Relaxed structures from a DFT study of the Si-terminated fluorite CoSi2(111) / about 10 Å of melt-quenched TaN / Si-terminated fluorite CoSi2(111) junction

They can include metastable forms and reference structures, such as a clean host or a free molecule. Learned potentials proposed many of the starting structures, and made any amorphous part.

One of the parted halves (30 Co, 31 N, 60 Si and 31 Ta atoms), relaxed in r2SCAN with the first 36 atoms held:
152
Lattice="7.5173 0 0 1.8793 9.7653 0 0 0 47" pbc="T T F"
Si 4.012 1.513 35.155
Si 7.771 1.513 35.155
Si 2.133 4.768 35.155
Si 5.891 4.768 35.155
Si 4.012 8.023 35.155
Si 7.771 8.023 35.155
Co 2.133 2.598 35.922
Co 5.891 2.598 35.922
Co 4.012 5.853 35.922
Co 7.771 5.853 35.922
Co 2.133 9.109 35.922
Co 5.891 9.109 35.922
Si 2.133 0.428 36.69
Si 5.891 0.428 36.69
Si 4.012 3.683 36.69
Si 7.771 3.683 36.69
Si 2.133 6.938 36.69
Si 5.891 6.938 36.69
Si 2.133 2.598 38.224
Si 5.891 2.598 38.224
Si 4.012 5.853 38.224
Si 7.771 5.853 38.224
Si 2.133 9.109 38.224
Si 5.891 9.109 38.224
Co 2.133 0.428 38.991
Co 5.891 0.428 38.991
Co 4.012 3.683 38.991
Co 7.771 3.683 38.991
Co 2.133 6.938 38.991
Co 5.891 6.938 38.991
Si 4.012 1.513 39.758
Si 7.771 1.513 39.758
Si 2.133 4.768 39.758
Si 5.891 4.768 39.758
Si 4.012 8.023 39.758
Si 7.771 8.023 39.758
Si 5.686 0.997 15.702
Si 3.84 4.359 15.671
Si 7.546 4.359 15.718
Si 1.838 1.01 15.853
Si 1.864 7.529 15.998
Si 5.679 7.48 15.954
Co 5.682 3.197 16.215
Co 1.978 3.211 16.263
Co 3.795 6.438 16.517
Co 5.642 9.69 16.557
Co 7.485 0.042 16.739
Co 7.537 6.465 16.749
Si 3.817 2.116 16.818
Si 7.62 2.321 17.078
Si 1.885 5.277 17.113
Si 3.703 8.618 17.077
Si 7.519 8.672 17.139
Si 5.695 5.214 17.348
Ta 5.654 1.338 18.637
N 2.28 4.835 18.745
N 7.178 2.824 18.773
Ta 3.768 6.454 18.97
N 7.431 8.933 19.023
Ta 5.289 9.19 19.017
Ta 3.501 3.242 19.132
Ta 7.4 6.839 19.212
Ta 2.071 9.101 19.414
N 1.84 0.385 19.879
N 1.916 7.107 19.885
N 5.395 7.375 19.859
Ta 6.145 4.133 19.997
Ta 1.025 2.263 20.109
N 4.209 4.916 20.456
N 5.012 2.301 20.578
Ta 2.105 5.135 20.792
N 7.399 5.597 20.996
Ta 3.367 1.143 21.176
N 8.964 9.282 21.437
Ta 5.593 7.148 21.871
Ta 6.471 1.548 21.987
Ta 8.489 7.399 22.005
N 1.244 1.857 22.201
Ta 4.489 3.765 22.193
N 4.629 8.916 22.249
Ta 7.886 3.92 22.533
N 2.501 4.202 22.668
N 4.793 5.727 23.042
Ta 2.802 9.531 22.967
N 4.294 1.479 23.108
N 6.889 7.98 23.142
N 6.126 3.315 23.353
N 7.713 5.48 23.946
Ta 2.764 5.882 23.929
N 1.984 7.836 23.883
Ta 5.696 9.485 23.911
N 6.903 0.776 23.951
Ta 2.377 2.583 24.169
N 2.091 0.456 24.658
N 4.03 3.582 24.923
Ta 5.549 4.923 24.859
Ta 5.682 2.026 25.013
Ta 7.678 7.305 24.954
N 4.047 6.374 25.46
N 6.157 8.597 25.643
Ta 2.059 9.512 25.58
Ta 8.354 4.493 25.738
N 1.68 2.575 26.067
N 6.611 3.402 26.122
N 6.77 5.948 26.286
N 4.274 1.483 26.421
N 8.469 8.128 26.669
N 3.58 8.562 26.767
Ta 5.21 7.27 26.893
Ta 2.485 0.636 27.005
Ta 3.53 3.529 27.019
N 2.207 4.893 27.132
Ta 2.444 6.847 27.053
Ta 7.302 9.728 27.175
Ta 7.69 2.059 27.532
Ta 6.12 4.642 27.86
Si 4.052 5.904 28.99
Si 2.157 9.116 29.041
Si 5.759 9.112 29.095
Si 5.746 2.472 29.158
Si 2.199 2.609 29.175
Si 7.868 5.868 29.194
Co 5.886 0.373 29.691
Co 4.055 3.738 29.711
Co 5.927 6.941 29.69
Co 2.177 6.951 29.706
Co 2.049 0.465 29.767
Co 7.755 3.617 29.784
Si 3.975 1.505 30.584
Si 7.727 1.486 30.63
Si 2.153 4.764 30.57
Si 5.911 4.79 30.62
Si 4.025 8.026 30.567
Si 7.794 8.017 30.566
Si 2.114 0.428 32.1
Si 5.885 0.414 32.079
Si 4.018 3.69 32.072
Si 7.779 3.677 32.095
Si 2.153 6.943 32.063
Si 5.906 6.947 32.054
Co 4.011 1.51 32.835
Co 2.144 4.771 32.841
Co 4.035 8.024 32.842
Co 7.781 8.019 32.842
Co 7.756 1.513 32.877
Co 5.894 4.776 32.854
Si 2.135 2.599 33.617
Si 5.879 2.606 33.627
Si 4.017 5.858 33.621
Si 7.781 5.854 33.619
Si 2.141 9.1 33.618
Si 5.906 9.109 33.62

One of the parted halves (18 Co and 36 Si atoms), relaxed in r2SCAN with the first 36 atoms held:
54
Lattice="7.5173 0 0 1.8793 9.7653 0 0 0 47" pbc="T T F"
Si 1.879 1.085 6.5
Si 5.638 1.085 6.5
Si 3.759 4.34 6.5
Si 7.517 4.34 6.5
Si 1.879 7.595 6.5
Si 5.638 7.595 6.5
Co 0 0 7.267
Co 3.759 0 7.267
Co 1.879 3.255 7.267
Co 5.638 3.255 7.267
Co 3.759 6.51 7.267
Co 7.517 6.51 7.267
Si 3.759 2.17 8.034
Si 7.517 2.17 8.034
Si 1.879 5.425 8.034
Si 5.638 5.425 8.034
Si 3.759 8.68 8.034
Si 7.517 8.68 8.034
Si 0 0 9.569
Si 3.759 0 9.569
Si 1.879 3.255 9.569
Si 5.638 3.255 9.569
Si 3.759 6.51 9.569
Si 7.517 6.51 9.569
Co 3.759 2.17 10.336
Co 7.517 2.17 10.336
Co 1.879 5.425 10.336
Co 5.638 5.425 10.336
Co 3.759 8.68 10.336
Co 7.517 8.68 10.336
Si 1.879 1.085 11.103
Si 5.638 1.085 11.103
Si 3.759 4.34 11.103
Si 7.517 4.34 11.103
Si 1.879 7.595 11.103
Si 5.638 7.595 11.103
Si 3.761 2.176 12.632
Si 7.52 2.176 12.632
Si 1.882 5.431 12.631
Si 5.641 5.431 12.632
Si 3.761 8.686 12.632
Si 7.52 8.685 12.632
Co 1.881 1.091 13.407
Co 5.64 1.091 13.406
Co 3.761 4.346 13.407
Co 7.519 4.346 13.407
Co 1.881 7.601 13.406
Co 5.639 7.602 13.407
Si 0.001 0.003 14.063
Si 3.76 0.004 14.064
Si 1.881 3.259 14.065
Si 5.64 3.258 14.064
Si 3.76 6.514 14.064
Si 7.518 6.514 14.065

One of the parted halves (30 Co, 31 N, 60 Si and 31 Ta atoms), relaxed in r2SCAN with the first 36 atoms held:
152
Lattice="7.5173 0 0 1.8793 9.7653 0 0 0 47" pbc="T T F"
Si 3.21 2.267 35.038
Si 6.968 2.267 35.038
Si 1.33 5.522 35.038
Si 5.089 5.522 35.038
Si 3.21 8.778 35.038
Si 6.968 8.778 35.038
Co 3.21 0.097 35.806
Co 6.968 0.097 35.806
Co 1.33 3.352 35.806
Co 5.089 3.352 35.806
Co 3.21 6.608 35.806
Co 6.968 6.608 35.806
Si 1.33 1.182 36.573
Si 5.089 1.182 36.573
Si 3.21 4.437 36.573
Si 6.968 4.437 36.573
Si 5.089 7.693 36.573
Si 8.848 7.693 36.573
Si 3.21 0.097 38.107
Si 6.968 0.097 38.107
Si 1.33 3.352 38.107
Si 5.089 3.352 38.107
Si 3.21 6.608 38.107
Si 6.968 6.608 38.107
Co 1.33 1.182 38.875
Co 5.089 1.182 38.875
Co 3.21 4.437 38.875
Co 6.968 4.437 38.875
Co 5.089 7.693 38.875
Co 8.848 7.693 38.875
Si 3.21 2.267 39.642
Si 6.968 2.267 39.642
Si 1.33 5.522 39.642
Si 5.089 5.522 39.642
Si 3.21 8.778 39.642
Si 6.968 8.778 39.642
Si 5.536 7.176 15.53
Si 5.7 1.136 15.623
Si 1.693 1.145 15.71
Si 1.829 7.435 15.75
Si 7.395 4.23 16.056
Si 3.753 4.299 16.061
Si 7.249 8.736 16.479
Co 9.311 9.676 16.462
Co 3.701 0.548 16.622
Co 5.513 3.062 16.649
Co 7.403 6.488 16.563
Co 1.887 3.14 16.664
Co 3.769 6.471 16.692
Si 3.815 8.766 16.668
Si 1.8 5.34 17.056
Si 7.467 2.087 17.177
Si 5.619 5.287 17.439
Si 3.722 2.416 18.005
Ta 5.484 8.046 18.425
Ta 2.062 7.699 18.451
Ta 5.756 0.568 18.715
N 1.691 5.5 18.834
Ta 1.428 0.466 19
N 7.378 1.97 19.042
N 7.61 8.216 19.157
Ta 1.416 3.41 19.394
Ta 5.968 3.501 19.449
Ta 3.755 5.564 19.388
Ta 7.288 6.105 19.485
N 5.119 9.578 19.833
N 5.281 6.827 20.085
Ta 3.815 1.879 20.508
N 2.652 7.108 20.617
N 2.805 4.016 20.758
N 7.492 4.394 20.812
N 5.58 0.607 20.854
Ta 8.651 8.75 20.922
N 1.002 0.063 21.026
Ta 4.236 8.254 21.158
N 5.247 3.303 21.387
N 7.659 6.84 21.454
Ta 5.629 5.545 21.697
Ta 1.763 5.469 21.905
Ta 1.531 1.325 22.486
N 3.547 1.197 22.634
Ta 7.098 3.365 22.57
N 3.709 5.517 22.67
N 5.379 7.6 22.699
Ta 5.594 0.94 22.864
Ta 3.757 3.493 22.943
N 1.626 3.47 23.098
N 8.646 9.05 23.153
Ta 7.453 7.497 23.377
N 5.775 4.389 23.717
N 1.41 6.241 23.771
N 7.326 1.838 24.049
Ta 5.18 9.249 24.058
Ta 4.868 6.16 24.358
Ta 0.57 0.031 24.782
N 3.524 3.2 25.009
N 3.746 8.008 24.956
N 4.741 0.716 25.13
N 6.354 7.69 25.09
Ta 5.596 2.784 25.234
Ta 1.333 3.024 25.291
Ta 2.214 6.745 25.49
N 1.61 4.926 26.187
N 5.445 5.133 26.19
N 9.077 8.537 26.199
N 1.057 1.18 26.427
Ta 3.207 1.519 26.404
Ta 3.547 4.483 26.838
Ta 5.089 7.292 26.786
Ta 7.353 9.289 26.799
Ta 7.239 5.006 27.02
N 4.821 2.683 27.196
N 5.17 9.361 27.292
N 7.122 7.045 27.414
Ta 7.06 2.027 27.623
Ta 2.996 9.116 27.657
Si 3.233 6.602 28.702
Si 1.487 3.336 28.771
Si 5.037 3.304 28.922
Si 3.3 0.071 29.095
Si 6.962 6.678 29.129
Si 6.837 0.05 29.233
Co 7 4.401 29.427
Co 3.243 4.461 29.5
Co 1.344 1.195 29.621
Co 5.013 7.659 29.737
Co 8.95 7.698 29.697
Co 5.099 1.185 29.762
Si 3.209 2.302 30.441
Si 1.367 5.5 30.39
Si 5.093 5.488 30.419
Si 7.005 2.309 30.476
Si 6.94 8.731 30.527
Si 3.254 8.809 30.541
Si 3.22 4.445 31.897
Si 6.986 4.441 31.886
Si 1.345 1.2 31.962
Si 5.086 1.189 32.028
Si 5.08 7.682 32.029
Si 8.864 7.684 31.999
Co 3.211 2.294 32.725
Co 6.982 2.285 32.732
Co 1.336 5.507 32.693
Co 5.109 5.498 32.704
Co 3.209 8.795 32.769
Co 6.969 8.765 32.758
Si 3.215 0.116 33.508
Si 6.963 0.108 33.507
Si 1.341 3.364 33.504
Si 5.099 3.356 33.503
Si 3.219 6.586 33.499
Si 6.982 6.586 33.504
